Relaxed crystal structures

KFe3O6 (Cmcm), relaxed in r2SCAN+U:
{"group": "Cmcm", "cell": {"a": 8.871, "b": 5.068, "c": 12.861}, "sites": [["K", "4c", 0, 0.6702, 0.25], ["Fe", "4a", 0, 0, 0], ["Fe", "8e", 0.3325, 0, 0], ["O", "8f", 0, 0.3136, 0.0777], ["O", "16h", 0.155, 0.8435, 0.0775]]}

KFe2O4 (C2/m), relaxed in r2SCAN+U:
{"group": "C2/m", "cell": {"a": 13.122, "b": 5.936, "c": 5.12, "beta": 105}, "sites": [["K", "4i", 0.754, 0, 0.2166], ["Fe", "2a", 0, 0, 0], ["Fe", "2b", 0, 0.5, 0], ["Fe", "4h", 0, 0.2545, 0.5], ["O", "4i", 0.0768, 0, 0.3596], ["O", "4i", 0.5815, 0, 0.3876], ["O", "8j", 0.0816, 0.2317, 0.9002]]}

Fe2O3 (Cmcm), relaxed in r2SCAN+U:
{"group": "Cmcm", "cell": {"a": 2.816, "b": 9.438, "c": 7.19}, "sites": [["Fe", "4a", 0, 0, 0], ["Fe", "4c", 0, 0.2461, 0.25], ["O", "4c", 0, 0.8963, 0.25], ["O", "8f", 0, 0.6384, 0.4239]]}

KAgFe4O8 (R3m), relaxed in r2SCAN+U:
{"group": "R3m", "cell": {"a": 5.944, "c": 18.682}, "sites": [["K", "3a", 0, 0, 0.171], ["Ag", "3a", 0, 0, 0.5043], ["Fe", "3a", 0, 0, -0.0023], ["Fe", "9b", 0.5005, 0.4995, 0.0047], ["O", "3a", 0, 0, 0.3931], ["O", "3a", 0, 0, 0.6153], ["O", "9b", 0.8469, 0.1531, 0.0548], ["O", "9b", 0.1583, 0.8417, 0.9483]]}

K3Fe5O10 (Cm), relaxed in r2SCAN+U:
{"group": "Cm", "cell": {"a": 5.173, "b": 14.87, "c": 6.477, "beta": 103.96}, "sites": [["K", "2a", 0.207, 0, 0.5], ["K", "4b", 0.2862, 0.3221, 0.4961], ["Fe", "2a", -0.0208, 0, -0.0126], ["Fe", "4b", -0.0145, 0.2019, 0.0069], ["Fe", "4b", -0.0188, 0.3979, -0.0068], ["O", "2a", 0.3392, 0, 0.1434], ["O", "2a", 0.6244, 0, 0.8326], ["O", "4b", 0.3681, 0.1992, 0.1718], ["O", "4b", 0.5953, 0.2014, 0.8341], ["O", "4b", 0.3745, 0.4087, 0.1556], ["O", "4b", 0.5899, 0.4067, 0.8317]]}

K3Fe5O10 (Cm), relaxed in r2SCAN:
{"group": "Cm", "cell": {"a": 5.149, "b": 14.675, "c": 6.425, "beta": 103.38}, "sites": [["K", "2a", 0.207, 0, 0.5], ["K", "4b", 0.2754, 0.3266, 0.5035], ["Fe", "2a", -0.0251, 0, -0.011], ["Fe", "4b", -0.0136, 0.2005, 0.0204], ["Fe", "4b", -0.0238, 0.3994, -0.0064], ["O", "2a", 0.3564, 0, 0.1452], ["O", "2a", 0.6261, 0, 0.8296], ["O", "4b", 0.3616, 0.1993, 0.1799], ["O", "4b", 0.5919, 0.1992, 0.8451], ["O", "4b", 0.371, 0.4095, 0.1577], ["O", "4b", 0.5956, 0.4057, 0.8368]]}
